Relaxed structures: amorphous Hf46Ta38Lu16 oxide

A learned potential made each cell by melting and quenching, and DFT then relaxed it at 0 K.

A cell of the glass, with its volume free (Hf15Lu5O70Ta13), relaxed in r2SCAN+rVV10:
103
Lattice="10.9778 0 0 0 10.9778 0 0 0 10.9778" pbc="T T T"
Lu 3.964 0.471 0.052
O 8.832 1.368 0.149
O 3.354 2.584 0.147
Hf 3.183 6.617 0.198
O 7.601 7.393 0.273
O 8.916 4.138 0.424
O 5.046 7.334 0.527
O 0.7 2.029 0.589
Ta 1.826 3.781 0.636
O 5.899 1.318 0.793
Hf 1.295 9.407 0.812
Lu 5.203 3.504 0.919
O 8.154 9.923 0.946
O 0.356 4.68 1.375
O 3.278 4.904 1.369
Hf 9.629 5.727 1.35
Hf 6.375 8.595 1.415
O 2.465 10.964 1.537
O 10.555 8.245 1.747
O 7.038 3.038 2.085
O 2.308 7.967 2.141
O 0.085 10.74 2.073
O 7.857 5.836 2.439
O 5.743 10.24 2.528
O 1.984 2.994 2.589
Ta 1.297 1.176 2.714
Hf 9.333 9.857 2.729
O 5.24 4.839 2.803
Hf 6.25 1.218 2.925
O 4.577 2.323 2.941
O 5.398 7.733 3.137
O 8.496 0.699 3.162
O 7.74 8.661 3.211
Ta 7.062 4.466 3.35
O 10.334 5.986 3.388
Hf 3.527 4.013 3.542
Hf 0.589 7.569 3.506
O 9.023 3.907 3.871
O 2.397 5.883 3.899
O 10.834 1.626 3.95
Hf 3.564 7.571 3.973
O 2.341 0.609 4.067
O 10.331 8.993 4.313
Ta 6.23 9.119 4.355
O 7.044 2.422 4.532
Ta 9.073 2.005 4.602
O 1.937 8.642 4.714
O 4.333 9.395 4.704
O 6.628 10.918 4.713
O 6.452 4.963 5.101
Ta 10.097 5.064 5.155
O 3.644 3.897 5.461
O 0.697 4.052 5.49
O 0.236 6.741 5.593
Hf 2.816 10.4 5.56
O 3.944 6.855 5.825
O 4.695 1.024 5.853
O 8.541 0.98 6.071
O 8.649 5.77 6.149
O 6.419 8.337 6.073
O 9.547 3.264 6.166
Lu 2.199 5.426 6.199
Ta 6.527 1.209 6.269
Hf 10.73 8.608 6.46
O 2.355 1.095 6.735
O 8.874 9.201 6.699
Ta 7.069 4.831 6.874
O 1.045 10.037 6.855
O 6.221 3.007 7.07
Lu 3.845 2.575 7.191
O 3.434 9.54 7.447
Hf 0.235 3.148 7.516
O 6.456 10.798 7.506
O 2.134 3.697 7.716
O 5.877 5.929 7.721
Hf 4.076 7.573 7.687
Ta 7.285 9.021 7.706
O 2.158 6.917 7.819
O 10.891 5.024 7.927
O 10.632 8.062 8.404
Ta 2.267 10.914 8.353
O 8.154 4.481 8.462
O 0.742 1.205 8.749
O 7.923 7.486 8.719
O 5.643 8.37 8.717
O 3.736 1.02 8.893
Hf 0.622 6.454 9.118
O 9.847 2.645 9.168
O 8.073 10.122 9.272
O 4.147 6.393 9.443
O 6.994 1.817 9.511
Hf 6.271 6.639 9.809
Ta 8.065 3.375 9.942
O 2.354 10.154 10.119
O 1.875 5.092 10.233
Lu 9.26 8.452 10.214
Ta 10.557 1.168 10.336
O 6.41 4.556 10.409
O 10.711 10.248 10.512
Ta 7.222 0.21 10.63
O 10.178 6.525 10.588
O 1.667 7.745 10.582
O 5.744 9.965 10.855

A cell of the glass, with its volume free (Hf15Lu6O69Ta12), relaxed in r2SCAN+rVV10:
102
Lattice="10.9229 0 0 0 10.9229 0 0 0 10.9229" pbc="T T T"
O 1.682 7.065 0.056
O 0.067 4.137 0.23
Lu 6.534 6.232 0.172
O 5.72 4.086 0.298
O 4.471 10.046 0.711
Ta 3.108 0.455 0.925
O 3.75 2.23 0.901
O 8.596 2.868 1.08
Ta 3.849 4.18 1.36
Ta 9.269 4.607 1.449
Hf 0.388 8.21 1.425
O 1.921 9.63 1.37
O 10.314 10.31 1.406
O 1.206 1.462 1.487
O 10.552 6.273 1.734
Lu 3.745 7.985 1.71
O 6.449 1.601 1.763
O 7.065 10.033 1.779
Lu 8.615 0.788 2.024
O 7.63 5.483 2.01
O 4.758 5.81 1.962
O 2.367 4.403 2.747
O 1.911 7.294 2.772
O 2.887 0.365 2.871
O 10.264 3.997 2.912
Ta 0.867 10.855 2.867
O 4.753 3.458 2.975
O 5.394 8.127 3.024
O 8.276 8.416 3.337
O 0.196 8.961 3.349
Hf 0.649 5.499 3.433
O 10.445 1.115 3.52
Hf 6.131 5.084 3.501
Ta 6.534 9.495 3.491
Hf 5.919 1.908 3.664
O 5.157 10.836 3.87
O 7.612 0.588 3.959
O 7.074 3.459 4.039
O 1.937 2.025 4.627
O 10.113 6.572 4.577
Ta 1.696 8.253 4.603
O 1.483 10.346 4.624
Hf 3.184 3.796 4.737
O 7.109 6.283 4.835
O 1.896 6.227 4.948
Ta 8.501 7.483 4.937
Hf 3.373 0.329 5.03
O 4.732 5.083 5.011
O 3.426 8.848 5.006
O 4.399 2.196 5.104
Ta 0.05 2.332 5.16
O 0.369 4.19 5.19
O 7.292 9.406 5.366
O 9.146 1.975 5.55
Ta 8.289 0.273 5.788
O 9.825 10.18 6.02
O 0.841 8.052 6.262
O 4.902 0.088 6.457
O 2.588 4.175 6.643
Lu 0.774 5.71 6.833
O 0.496 1.753 6.852
O 7.811 4.556 6.851
Lu 5.814 5.422 6.869
O 8.667 7.729 6.853
O 2.501 10.591 6.858
O 5.789 7.582 7.037
O 7.363 0.871 7.248
Lu 4.282 9.089 7.153
Hf 10.374 8.899 7.5
Hf 5.469 1.421 7.848
O 5.266 3.427 7.807
Hf 1.66 0.792 8.18
O 3.485 1.737 8.191
O 10.263 4.689 8.355
O 4.231 5.696 8.428
O 10.682 7.134 8.371
Hf 7.176 8.141 8.373
Hf 3.273 3.8 8.465
Ta 8.411 4.618 8.555
O 2.922 8.267 8.586
O 8.735 9.494 8.682
O 5.809 9.643 8.73
O 1.703 5.557 8.823
O 0.308 10.203 8.774
O 7.064 6.078 8.893
O 1.509 2.835 9.126
O 7.845 3.023 9.292
Ta 3.12 6.758 9.568
O 5.685 1.103 9.873
Hf 10.913 6.121 10.019
O 10.323 1.357 10.188
Hf 9.78 10.235 10.244
O 2.111 0.62 10.251
O 7.086 8.255 10.487
O 3.147 4.56 10.594
O 8.905 5.508 10.56
O 10.225 8.214 10.692
Hf 6.315 10.122 10.696
O 8.051 0.321 10.78
Ta 0.745 2.396 10.772
O 4.535 7.238 10.784
Hf 6.79 2.45 10.898

A cell of the glass, with its volume free (Hf15Lu5O70Ta13), relaxed in r2SCAN+rVV10:
103
Lattice="11.0418 0 0 0 11.0418 0 0 0 11.0418" pbc="T T T"
O 2.281 4.314 0.053
O 10.048 9.443 0.07
Ta 2.053 2.413 0.152
O 3.976 2.198 0.445
O 8.84 4.034 0.377
O 3.452 6.566 0.382
Ta 5.067 7.591 0.353
Lu 5.889 10.568 0.533
Lu 4.567 4.478 0.557
Hf 1.522 6.13 0.939
O 4.088 9.294 0.976
Hf 2.142 9.725 1.049
O 1.55 0.711 1.126
Hf 7.573 2.359 1.1
O 6.651 8.547 1.069
O 8.925 6.885 1.161
O 6.24 3.629 1.502
O 1.346 8.011 1.479
O 1.571 2.899 1.987
O 6.647 0.793 2.092
Hf 9.217 4.857 2.161
O 0.191 5.186 2.367
O 5.159 7.027 2.472
O 2.798 5.376 2.591
O 8.886 2.844 2.654
Hf 7.498 7.755 2.766
O 2.969 10.648 2.838
O 7.628 5.713 2.978
Ta 1.82 1.244 3.137
O 9.259 8.568 3.269
O 0.63 10.401 3.338
O 8.823 0.191 3.723
Hf 1.508 4.178 3.719
O 3.015 2.726 3.831
Ta 3.995 6.37 3.773
O 6.535 9.386 3.759
O 0.382 2.232 3.937
O 2.546 7.766 3.894
Hf 6.76 0.356 4.048
O 5.291 4.843 4.078
Ta 2.265 9.564 4.374
Ta 9.993 9.86 4.427
Hf 9.47 2.2 4.575
O 9.116 4.465 4.589
O 5.022 1.526 4.694
O 7.07 7.195 4.849
Hf 7.202 5.201 4.966
O 2.256 0.526 5.098
O 7.555 1.898 5.072
O 4.027 9.772 5.054
Ta 4.455 3.316 5.193
O 3.092 5.004 5.181
O 0.53 4.481 5.414
O 4.473 7.23 5.435
O 10.29 0.495 5.624
Hf 5.886 8.718 5.645
O 0.813 9.475 5.685
O 9.186 9.068 5.907
O 6.325 10.757 5.983
O 6.147 3.694 6.134
Hf 4.146 0.42 6.292
O 9.305 2.898 6.539
Ta 10.087 4.848 6.487
O 3.515 2.615 6.639
O 10.496 6.661 6.703
O 8.144 5.613 6.799
Ta 0.701 0.196 6.874
O 0.918 2.014 6.868
Hf 7.482 2.136 7.133
Hf 3.437 6.274 7.057
Hf 8.851 7.66 7.333
O 6.963 8.392 7.335
O 4.681 9.689 7.349
O 2.546 10.842 7.594
O 5.174 6.009 7.701
O 5.532 1.385 7.799
O 2.703 7.907 7.957
O 8.249 0.545 8.135
O 2.482 4.961 8.079
Hf 1.652 3.251 8.192
O 10.801 4.259 8.165
Lu 6.512 10.272 8.325
O 10.844 0.008 8.5
O 7.728 3.402 8.645
O 9.504 8.793 8.835
Ta 3.38 9.409 8.82
Lu 6.717 5.31 8.896
O 2.906 2.061 9.3
O 8.516 6.59 9.313
Ta 4.868 1.937 9.596
O 5.138 3.8 9.601
Lu 9.603 3.176 9.665
O 4.9 8.4 9.678
O 4.646 10.923 9.732
Ta 9.336 10.68 9.782
O 0.614 2.564 9.932
O 2.059 9.729 10.123
O 7.546 10.094 10.195
O 0.117 6.529 10.545
O 6.433 1.526 10.601
Ta 9.626 7.566 10.567
O 9.176 1.285 10.737
O 6.005 6.032 10.863

A cell of the glass, with its volume free (Hf15Lu5O65Ta11), relaxed in r2SCAN+rVV10:
96
Lattice="10.7417 0 0 0 10.7417 0 0 0 10.7417" pbc="T T T"
O 9.912 2.405 0.011
O 9.131 9.563 0.186
Ta 2.392 9.889 0.162
O 7.315 3.578 0.292
O 1.005 7.446 0.391
O 5.442 8.278 0.36
Hf 6.975 9.815 0.367
O 3.574 0.582 0.59
O 4.864 2.562 0.564
O 7.81 0.902 0.719
Ta 9.826 7.774 0.726
O 0.693 10.402 0.66
O 1.388 2.686 1.008
Hf 9.768 0.705 1.107
O 9.326 5.923 1.237
Hf 10.707 4.208 1.267
O 6.158 5.834 1.334
O 7.849 7.909 1.339
Ta 6.019 3.688 1.616
O 2.931 8.87 1.697
Hf 3.187 2.332 1.806
O 5.895 10.193 2.039
O 1.376 5.323 2.156
O 4.136 4.093 2.302
Hf 1.693 7.363 2.373
Ta 7.731 6.315 2.539
Lu 4.935 8.206 2.464
O 10.528 8.198 2.506
O 9.62 3.476 2.709
O 6.393 2.154 2.805
O 9.984 0.427 2.962
O 3.527 6.674 2.96
O 7.188 4.508 3.069
O 3.872 1.198 3.31
Ta 5.812 0.535 3.63
O 2.147 3.009 3.711
O 6.761 7.505 3.683
Hf 2.96 4.909 3.8
O 9.03 5.927 3.923
O 1.866 8.708 4.145
O 4.6 9.613 4.162
Lu 10.698 9.814 4.297
Ta 8.634 3.694 4.395
O 7.272 10.348 4.401
O 1.3 6.127 4.611
O 8.886 1.984 4.926
Hf 3.311 2.091 5.119
O 4.16 3.976 5.053
O 9.58 8.117 5.127
O 5.283 1.473 5.362
Ta 10.365 6.282 5.378
Hf 7.591 8.615 5.363
Ta 3.242 8.972 5.375
O 7.149 3.903 5.607
O 4.016 7.148 5.551
O 2.674 0.185 5.706
O 9.896 4.435 5.706
O 10.718 10.713 6.223
O 7.279 6.805 6.363
O 5.715 8.88 6.415
Hf 5.835 2.948 6.686
Ta 5.456 6.847 6.782
Lu 9.3 1.527 6.951
O 2.264 8.74 6.993
O 8.194 9.683 6.969
O 3.651 2.779 7.202
O 10.533 6.504 7.239
O 5.232 4.982 7.26
O 7.016 1.361 7.384
Hf 1.552 10.713 7.494
O 0.597 1.969 7.731
Hf 6.21 10.287 7.861
O 4.302 0.127 7.962
O 2.505 5.646 8.067
O 8.634 3.261 8.345
Ta 3.753 4.408 8.487
O 5.07 7.38 8.511
Lu 9.257 5.287 8.644
O 0.407 9.436 8.582
Lu 1.349 7.424 8.738
Hf 9.172 9.357 8.716
O 5.599 2.895 8.813
O 8.941 0.576 8.99
O 7.156 8.978 9.217
O 2.102 0.738 9.368
O 7.403 6.023 9.436
Hf 4.192 1.462 9.473
O 9.736 7.43 9.537
Hf 7.571 2.107 9.644
Hf 0.863 2.592 9.588
O 2.849 8.715 9.587
O 2.852 3.183 9.655
O 6.05 0.459 9.784
O 0.195 4.569 9.87
O 4.566 5.281 10.023
Ta 5.857 6.655 10.156

A cell of the glass, with its volume free (Hf15Lu5O70Ta13), relaxed in r2SCAN+rVV10:
103
Lattice="11.0508 0 0 0 11.0508 0 0 0 11.0508" pbc="T T T"
Ta 8.495 7.406 0.072
O 4.022 1.476 0.204
O 6.711 6.407 0.333
Lu 1.975 5.46 0.403
O 2.389 9.491 0.498
O 7.563 3.456 0.815
O 5.146 4.427 0.84
O 7.714 8.92 0.798
O 1.336 7.382 1.138
Lu 0.292 2.607 1.216
O 2.432 3.548 1.289
O 8.927 6.011 1.306
Ta 4.124 2.815 1.449
O 1.423 0.731 1.45
Ta 7.544 1.661 1.615
O 0.184 4.752 1.787
Ta 6.802 5.299 1.939
O 4.767 8.858 2.01
O 3.458 6.422 2.151
Hf 2.797 8.442 2.241
O 6.653 0.07 2.344
O 9.183 1.834 2.485
O 5.931 2.391 2.492
Hf 6.627 8.942 2.52
O 6.898 6.981 2.792
O 3.571 1.777 3.009
Ta 9.98 5.431 2.973
O 1.116 9.456 3.041
O 8.14 4.624 3.211
O 5.421 4.944 3.294
Hf 1.658 0.406 3.413
O 0.486 2.294 3.479
O 10.439 7.122 3.534
Hf 5.153 0.675 3.744
O 8.532 9.186 3.686
O 3.46 10.362 3.711
Ta 3.877 6.09 4.006
Hf 10.475 9.053 4.106
O 2.552 4.89 4.32
O 2.834 7.798 4.312
O 10.88 0.034 4.358
Ta 9.816 1.747 4.504
O 6.012 9.844 4.477
O 10.537 4.597 4.614
O 8.499 0.503 4.931
Lu 6.554 3.94 4.93
O 5.162 7.511 4.875
O 6.061 1.838 5.09
O 2.141 1.318 5.195
O 8.467 3.037 5.204
Lu 1.4 3.413 5.302
Hf 3.973 9.2 5.388
Hf 7.764 9.852 5.507
O 4.806 5.238 5.714
O 4.544 0.213 5.901
O 10.622 2.279 6.124
O 9.964 9.138 6.078
O 7.692 5.431 6.153
Hf 9.507 4.301 6.441
Hf 6.126 6.727 6.47
O 2.335 10.022 6.546
O 7.566 8.148 6.632
O 2.974 2.94 6.798
Ta 2.841 0.863 6.887
Ta 5.884 1.503 7.058
O 5.78 3.383 7.075
O 10.298 6.167 7.065
O 7.141 10.982 7.141
O 2.478 5.851 7.238
O 4.851 8.572 7.234
O 0.502 4.119 7.333
Hf 3.996 4.476 7.536
Hf 9.26 7.77 7.697
Lu 0.067 10.355 7.82
O 1.314 1.106 7.988
O 4.374 1.265 8.122
O 5.384 6.009 8.123
Ta 0.914 5.966 8.233
O 9.147 3.638 8.326
O 0.227 7.945 8.472
O 9.794 0.992 8.634
O 9.204 9.544 8.624
O 7.082 1.846 8.675
Hf 11.044 2.654 8.848
Ta 4.792 9.068 9.082
Hf 8.008 11.044 9.06
O 8.329 6.996 9.286
O 3.414 10.259 9.306
O 6.375 9.893 9.534
O 6.899 4.459 9.591
O 3.684 4.588 9.561
O 0.626 4.809 9.726
O 1.993 6.945 9.739
O 0.761 10.22 9.841
Ta 8.057 3.082 9.858
Hf 5.319 5.635 10.1
O 4.627 7.587 10.162
O 1.243 2.075 10.326
Ta 1.021 8.405 10.54
O 9.866 2.939 10.625
Hf 2.278 0.372 10.678
O 7.875 1.068 10.899
O 10.245 8.132 11.016

A cell of the glass, with its volume free (Hf15Lu5O70Ta13), relaxed in r2SCAN+rVV10:
103
Lattice="11.1262 0 0 0 11.1262 0 0 0 11.1262" pbc="T T T"
Ta 8.283 4.706 0.133
Hf 1.855 1.564 0.208
O 9.693 9.281 0.415
Ta 9.773 1.857 0.554
O 7.65 2.941 0.561
O 4.535 6.534 0.735
O 1.039 4.75 0.924
Hf 3.243 4.996 0.906
O 6.895 7.595 0.975
Ta 8.063 9.082 1.181
O 7.129 10.667 1.226
O 2.743 2.979 1.573
O 5.394 1.481 1.749
O 0.435 2.124 1.682
O 8.072 5.319 1.968
O 9.024 1.282 2.176
O 4.77 4.444 2.291
O 3.087 8.224 2.265
Lu 6.012 6.166 2.42
O 0.322 7.771 2.606
Hf 7.119 0.928 2.775
O 2.26 5.31 2.828
Ta 1.147 3.614 2.925
Hf 4.359 2.673 2.998
O 10.567 4.328 3.016
O 8.648 8.882 2.971
O 2.849 10.892 3.148
Hf 4.267 9.427 3.281
Hf 2.115 7.191 3.58
O 6.337 2.52 3.737
O 5.397 7.711 3.733
O 11.07 10.409 3.7
O 5.928 10.617 3.712
O 2.438 2.198 3.793
Hf 8.924 5.115 3.79
Ta 10.378 8.631 3.843
Ta 1.385 0.536 4.089
O 0.018 1.997 4.297
O 6.925 5.412 4.314
O 9.685 6.789 4.423
O 8.168 0.478 4.678
O 8.531 3.355 4.748
O 4.443 3.578 4.9
O 1.516 4.178 4.949
O 3.458 8.767 4.926
O 3.367 6.176 5.037
O 0.844 7.904 5.016
Hf 9.503 1.815 5.334
Hf 6.461 3.753 5.391
Hf 5.001 7.294 5.745
Hf 6.563 10.734 5.676
O 1.58 0.077 5.821
Ta 3.042 4.467 5.904
O 9.765 8.687 5.939
O 6.512 8.695 6.044
O 10.428 5.026 6.066
O 4.692 11.067 6.249
Ta 10.722 6.96 6.317
O 6.431 1.854 6.364
O 5.371 5.356 6.621
Lu 2.911 9.848 6.784
O 7.663 4.55 6.94
O 9.711 2.552 7.195
O 3.456 2.907 7.227
O 3.886 7.925 7.329
O 7.568 10.639 7.446
O 0.997 7.235 7.5
Lu 8.196 8.425 7.486
Hf 4.927 1.502 7.618
O 2.603 5.303 7.581
Ta 9.567 4.376 7.673
O 9.401 6.641 7.681
O 3.492 0.166 8.382
Ta 6.422 5.126 8.428
O 6.823 7.01 8.528
O 5.488 3.353 8.695
Hf 2.599 7.143 8.731
O 2.007 9.294 8.789
O 10.994 4.708 8.898
O 9.396 9.763 8.871
Hf 3.368 4.002 9.05
O 4.627 5.932 9.121
O 6.085 0.754 9.212
O 8.259 4.433 9.196
Ta 7.768 10.774 9.351
O 2.02 2.716 9.801
Ta 3.319 10.307 9.991
O 2.361 5.529 10.118
O 4.183 8.624 10.108
O 7.041 9.207 10.124
Lu 0.075 9.529 10.079
O 0.766 7.392 10.198
O 8.592 0.972 10.37
Hf 5.72 7.326 10.393
O 6.616 5.389 10.578
Ta 0.224 5.589 10.575
O 11.075 0.855 10.718
O 3.834 0.797 10.911
Lu 5.72 2.172 10.883
O 4.291 3.753 10.85
O 9.602 6.164 11.038
O 10.007 3.664 11.123
O 1.819 10.492 11.108
